Relaxed surfaces of Ba3Si2H2O6 (P-3m1)

Miller indices refer to the conventional cell with roughly a = 5.8 Å, c = 7.3 Å. A slab's termination, or an adsorbate's site, needn't be the most stable one. Unless it was free, the lattice is the bulk crystal's, which may come from another functional.

A (10-10) slab (18 Ba, 12 H, 36 O and 12 Si atoms), relaxed in r2SCAN+rVV10 with the first 28 atoms held:
78
Lattice="7.3035 0 0 0 11.4788 0 0 0 30.7114" pbc="T T F"
Ba 0 2.87 12.87
Ba 0 8.609 12.87
O 2.002 1.32 13.765
O 2.002 4.42 13.765
O 2.002 7.059 13.765
O 2.002 10.159 13.765
Si 1.499 0 14.527
Ba 4.665 0 14.527
H 7.26 0 14.527
Si 1.499 5.739 14.527
Ba 4.665 5.739 14.527
H 7.26 5.739 14.527
O 5.302 2.87 14.66
O 5.302 8.609 14.66
O 2.002 0 16.051
O 2.002 5.739 16.051
H 0.044 2.87 16.184
Ba 2.638 2.87 16.184
Si 5.804 2.87 16.184
H 0.044 8.609 16.184
Ba 2.638 8.609 16.184
Si 5.804 8.609 16.184
O 5.302 1.55 16.946
O 5.302 4.189 16.946
O 5.302 7.289 16.946
O 5.302 9.929 16.946
Ba 0 0 17.841
Ba 0 5.739 17.841
H 0.95 2.901 7.981
H 0.977 8.596 7.991
Ba 1.052 11.459 7.954
O 2.978 4.039 9.206
O 2.963 7.436 9.249
O 2.439 1.459 9.336
Si 1.805 2.959 9.287
Si 1.798 8.526 9.318
O 2.451 10.02 9.382
O 6.363 11.428 9.406
Ba 5.378 3.179 9.567
Ba 5.343 8.357 9.607
O 5.911 5.759 9.778
O 0.742 3.257 10.461
O 0.703 8.24 10.463
Si 6.164 0.007 11.01
Ba 2.504 5.72 11.103
Ba 2.932 0.039 11.384
Si 5.913 5.752 11.378
O 5.401 1.329 11.549
O 5.394 10.205 11.637
H 0.251 0.023 11.658
O 5.215 4.428 11.989
H 0.028 5.748 11.953
O 5.216 7.069 12.005
O 2.087 1.54 18.706
O 2.089 4.181 18.722
H 7.275 2.861 18.758
H 7.053 8.586 19.054
O 1.909 9.883 19.074
O 1.903 7.28 19.162
Si 1.39 2.857 19.333
Ba 4.371 8.57 19.328
Ba 4.799 2.889 19.608
Si 1.14 8.602 19.701
O 6.6 0.369 20.249
O 6.562 5.352 20.25
O 1.392 2.851 20.933
Ba 1.96 0.252 21.104
Ba 1.925 5.431 21.144
O 0.941 8.66 21.306
O 4.853 10.068 21.33
Si 5.506 0.083 21.394
Si 5.499 5.65 21.424
O 4.865 7.151 21.376
O 4.341 1.173 21.462
O 4.326 4.57 21.505
H 6.327 0.013 22.72
H 6.354 5.708 22.73
Ba 6.252 8.629 22.758

A (10-11) slab (18 Ba, 12 H, 36 O and 12 Si atoms), relaxed in r2SCAN+rVV10 with the first 32 atoms held:
78
Lattice="9.2888 0 0 -3.5463 10.9173 0 0 0 28.1274" pbc="T T F"
Ba 1.895 3.633 11.895
Ba 0.122 9.092 11.895
Ba 5.742 1.865 12.009
Ba 3.969 7.324 12.009
Ba 0.301 0.098 12.124
Ba -1.472 5.556 12.124
O 3.211 1.043 12.362
O 1.438 6.502 12.362
H 3.935 4.296 13.354
H 2.162 9.754 13.354
O 7.317 0.747 13.875
Si 2.79 0.906 13.905
O 6.359 3.695 13.875
O 5.543 6.206 13.875
Si 1.017 6.365 13.905
O 4.586 9.154 13.875
Si 5.148 4.69 14.222
Si 3.375 10.148 14.222
O 1.58 1.901 14.252
O 0.622 4.849 14.252
O -0.193 7.359 14.252
O -1.151 10.308 14.252
H 4.004 1.301 14.773
H 2.23 6.759 14.773
O 4.728 4.553 15.765
O 2.955 10.012 15.765
Ba 0.122 0.04 16.004
Ba -1.651 5.498 16.004
Ba 2.196 3.731 16.118
Ba 0.423 9.189 16.118
Ba 6.044 1.963 16.233
Ba 4.27 7.422 16.233
Ba 8.781 0.02 8.019
O -0.608 2.493 8.161
O 2.983 10.08 8.193
O 2.854 3.849 8.385
H 5.255 4.807 8.809
H 6.023 7.849 8.95
Ba 3.055 1.275 9.099
Ba 1.271 6.297 9.062
Si 3.968 4.348 9.434
O -2.014 9.961 9.544
Si -0.417 2.882 9.684
Si 2.556 9.92 9.719
Si -2.264 8.391 9.948
O -0.925 7.466 10.012
O -0.099 4.375 10.247
O 4.962 -0.001 10.278
O 2.249 8.442 10.27
O 0.675 1.861 10.367
H 7.567 2.56 10.416
O 3.34 5.527 10.356
O 4.273 3.11 10.46
H 3.865 10.398 10.499
O 6.411 8.366 11.456
O -0.245 2.688 16.672
H 2.301 0.657 17.629
O 1.893 7.944 17.667
H -1.402 8.495 17.712
O 4.75 0.138 17.849
O 2.825 5.527 17.771
O 5.49 9.193 17.76
O 3.917 2.612 17.858
O 6.265 6.68 17.88
O 7.091 3.589 18.116
Si -0.859 2.664 18.18
Si 3.609 1.134 18.408
Si 6.583 8.173 18.444
O 8.18 1.093 18.584
Si 2.198 6.707 18.694
Ba 3.111 9.779 19.029
Ba 4.895 4.758 19.066
H 0.143 3.206 19.177
H 0.911 6.248 19.319
O 3.312 7.205 19.742
O 3.182 0.974 19.935
O -2.515 8.562 19.966
Ba 0.93 0.117 20.109

A (11-22) slab (15 Ba, 10 H, 30 O and 10 Si atoms), relaxed in r2SCAN+rVV10 with the first 33 atoms held:
65
Lattice="9.2888 0 0 0 9.941 0 0 0 29.392" pbc="T T F"
O 3.353 4.076 12.24
Ba 5.742 0 12.44
H 5.708 6.627 12.413
O 3.211 9.046 12.421
O 8.274 0.895 12.458
H 5.777 3.314 12.467
O 8.132 5.865 12.639
Ba 1.895 1.657 13.066
Si 6.921 6.627 13.366
O 2.395 6.76 13.459
O 7.317 8.151 13.677
Si 2.79 8.284 13.77
Ba 7.817 3.314 14.07
O 1.58 9.046 14.497
H 3.935 1.657 14.669
O 1.438 4.076 14.678
Ba 3.969 4.97 14.696
O 6.501 5.865 14.714
H 4.004 8.284 14.723
O 6.359 0.895 14.895
Ba 0.122 6.627 15.322
Si 5.148 1.657 15.622
O 0.622 1.79 15.715
O 5.543 3.181 15.933
Si 1.017 3.314 16.026
Ba 6.044 8.284 16.326
O 9.096 4.076 16.753
H 2.162 6.627 16.925
O 8.953 9.046 16.934
Ba 2.196 0 16.952
O 4.728 0.895 16.971
H 2.23 3.314 16.979
O 4.586 5.865 17.152
H 0.857 6.66 7.406
O 0.171 4.433 8.527
Si 1.037 5.812 8.623
O 2.578 5.341 8.821
Ba 2.087 2.852 9.304
O 0.582 6.676 9.955
H 7.603 1.683 10.116
O 5.111 4.276 10.29
Ba 7.713 4.811 10.257
O 0.735 0.79 10.502
Ba 3.344 6.318 10.93
Si 8.767 1.614 11.095
O 4.178 1.812 11.216
O 9.238 3.116 11.48
Si 4.59 3.344 11.482
Ba 0.221 8.367 11.823
Ba 7.717 1.574 17.569
Si 3.349 6.597 17.91
O 7.99 6.825 17.912
O 3.76 8.129 18.176
Si 8.461 8.327 18.297
Ba 4.595 3.623 18.462
O 7.203 9.151 18.89
Ba 0.226 5.13 19.135
O 2.828 5.665 19.102
H 0.336 8.258 19.276
O 7.357 3.265 19.437
Ba 5.852 7.089 20.088
O 5.361 4.6 20.571
Si 6.901 4.129 20.769
O 7.767 5.508 20.865
H 7.081 3.281 21.986

A (0001) slab (6 Ba, 4 H, 12 O and 4 Si atoms), relaxed in r2SCAN+rVV10 with the first 10 atoms held:
26
Lattice="5.7394 0 0 -2.8697 4.9705 0 0 0 28.3795" pbc="T T F"
Si 0 3.314 12.037
O 0 1.79 12.54
O -1.32 4.076 12.54
O 1.32 4.076 12.54
Ba 2.87 1.657 13.176
Ba 0 3.314 15.203
O 1.55 0.895 15.84
O 4.189 0.895 15.84
O 2.87 3.181 15.84
Si 2.87 1.657 16.342
Ba 0 3.314 8
O 1.528 0.882 8.523
O 4.212 0.882 8.523
O 2.87 3.206 8.523
Si 2.87 1.657 8.935
Ba 0 0 10.544
H 2.87 1.657 10.509
H 0 3.314 10.494
Ba 0 0 17.835
H 2.87 1.657 17.885
H 0 3.314 17.871
Si 0 3.314 19.444
O 0 1.764 19.856
O -1.342 4.088 19.856
O 1.342 4.088 19.856
Ba 2.87 1.657 20.379

A (10-10) slab (30 Ba, 20 H, 60 O and 20 Si atoms), relaxed in r2SCAN+rVV10 with the first 52 atoms held:
130
Lattice="7.3035 0 0 0 11.4788 0 0 0 40.6524" pbc="T T F"
O 2.002 0 16.051
O 2.002 5.739 16.051
H 0.044 2.87 16.184
Ba 2.638 2.87 16.184
Si 5.804 2.87 16.184
H 0.044 8.609 16.184
Ba 2.638 8.609 16.184
Si 5.804 8.609 16.184
O 5.302 1.55 16.946
O 5.302 4.189 16.946
O 5.302 7.289 16.946
O 5.302 9.929 16.946
Ba 0 0 17.841
Ba 0 5.739 17.841
O 2.002 1.55 18.736
O 2.002 4.189 18.736
O 2.002 7.289 18.736
O 2.002 9.929 18.736
Si 1.499 2.87 19.498
Ba 4.665 2.87 19.498
H 7.26 2.87 19.498
Si 1.499 8.609 19.498
Ba 4.665 8.609 19.498
H 7.26 8.609 19.498
O 5.302 0 19.631
O 5.302 5.739 19.631
O 2.002 2.87 21.022
O 2.002 8.609 21.022
H 0.044 0 21.155
Ba 2.638 0 21.155
Si 5.804 0 21.155
H 0.044 5.739 21.155
Ba 2.638 5.739 21.155
Si 5.804 5.739 21.155
O 5.302 1.32 21.917
O 5.302 4.42 21.917
O 5.302 7.059 21.917
O 5.302 10.159 21.917
Ba 0 2.87 22.811
Ba 0 8.609 22.811
O 2.002 1.32 23.706
O 2.002 4.42 23.706
O 2.002 7.059 23.706
O 2.002 10.159 23.706
Si 1.499 0 24.468
Ba 4.665 0 24.468
H 7.26 0 24.468
Si 1.499 5.739 24.468
Ba 4.665 5.739 24.468
H 7.26 5.739 24.468
O 5.302 2.87 24.601
O 5.302 8.609 24.601
Ba 1.239 0.039 7.944
H 1.003 2.942 7.969
H 1.074 8.74 8.038
O 3.028 4.151 9.122
O 3.054 7.532 9.225
Si 1.871 3.057 9.266
O 6.502 11.366 9.29
O 2.522 1.57 9.368
Ba 5.446 3.333 9.445
Si 1.892 8.62 9.362
O 2.546 10.107 9.493
Ba 5.423 8.472 9.588
O 5.991 5.864 9.769
O 0.819 3.414 10.434
O 0.805 8.245 10.49
Si 6.296 0.088 10.882
Ba 2.461 5.805 11.028
O 5.537 1.455 11.294
Ba 3.099 0.192 11.448
Si 5.942 5.841 11.366
H 0.376 0.158 11.543
O 5.525 10.328 11.588
O 5.222 4.515 11.954
H 0.039 5.812 11.983
O 5.246 7.154 12.001
Ba 7.281 2.923 12.81
Ba 0.021 8.709 12.868
O 2.046 1.402 13.821
O 1.999 4.463 13.751
O 1.963 7.14 13.84
O 2.166 10.223 13.754
Ba 4.603 5.768 14.393
H 0.018 11.436 14.442
Si 1.56 0.03 14.504
Si 1.475 5.769 14.531
H 7.239 5.74 14.592
O 5.298 2.796 14.657
O 5.29 8.684 14.664
Ba 4.698 11.445 14.798
Ba 2.606 2.903 25.855
O 2.005 0.074 25.996
O 2.013 5.665 25.988
Si 5.744 2.839 26.149
H 0.065 8.608 26.06
Si 5.829 8.58 26.122
H 7.285 2.912 26.211
Ba 2.7 8.58 26.259
O 5.258 1.467 26.832
O 5.34 7.208 26.812
O 5.137 4.126 26.898
O 5.305 9.885 26.902
Ba 7.282 5.639 27.784
Ba 0.023 11.426 27.842
O 2.057 7.194 28.651
H 7.265 8.536 28.669
O 2.082 9.834 28.698
H 6.927 2.711 29.109
O 1.778 4.021 29.064
Ba 4.204 2.678 29.204
Si 1.362 8.507 29.286
O 1.766 1.414 29.359
Ba 4.843 8.543 29.625
Si 1.008 2.781 29.77
O 6.499 6.103 30.163
O 6.484 10.934 30.219
O 1.312 8.485 30.884
Ba 1.881 5.877 31.064
O 4.757 4.242 31.16
Ba 1.858 11.016 31.207
O 4.781 1.3 31.284
Si 5.411 5.728 31.29
O 0.802 2.983 31.362
O 4.249 6.817 31.428
Si 5.432 11.292 31.387
O 4.275 10.198 31.531
H 6.229 5.609 32.615
Ba 6.065 2.83 32.708
H 6.3 11.406 32.683

A (0001) slab (9 Ba, 6 H, 18 O and 6 Si atoms), relaxed in r2SCAN+rVV10 with the first 13 atoms held:
39
Lattice="5.7394 0 0 -2.8697 4.9705 0 0 0 35.683" pbc="T T F"
Ba 0 3.314 15.203
O 1.55 0.895 15.84
O 4.189 0.895 15.84
O 2.87 3.181 15.84
Si 2.87 1.657 16.342
Ba 0 0 17.841
H 0 3.314 17.798
H 2.87 1.657 17.885
Si 0 3.314 19.341
O 0 1.79 19.843
O -1.32 4.076 19.843
O 1.32 4.076 19.843
Ba 2.87 1.657 20.479
Ba 0 3.314 8.012
O 1.528 0.882 8.532
O 4.212 0.882 8.532
O 2.87 3.207 8.532
Si 2.87 1.657 8.943
H 2.87 1.657 10.515
H 0 3.314 10.508
Ba 0 0 10.551
Si 0 3.314 12.053
O 0 1.79 12.548
O -1.32 4.076 12.548
O 1.32 4.076 12.548
Ba 2.87 1.657 13.163
Ba 0 3.314 22.52
O 1.55 0.895 23.135
O 4.189 0.895 23.135
O 2.87 3.181 23.135
Si 2.87 1.657 23.629
Ba 0 0 25.132
H 2.87 1.657 25.175
H 0 3.314 25.168
Si 0 3.314 26.74
O 0 1.764 27.151
O -1.342 4.088 27.151
O 1.342 4.088 27.151
Ba 2.87 1.657 27.671
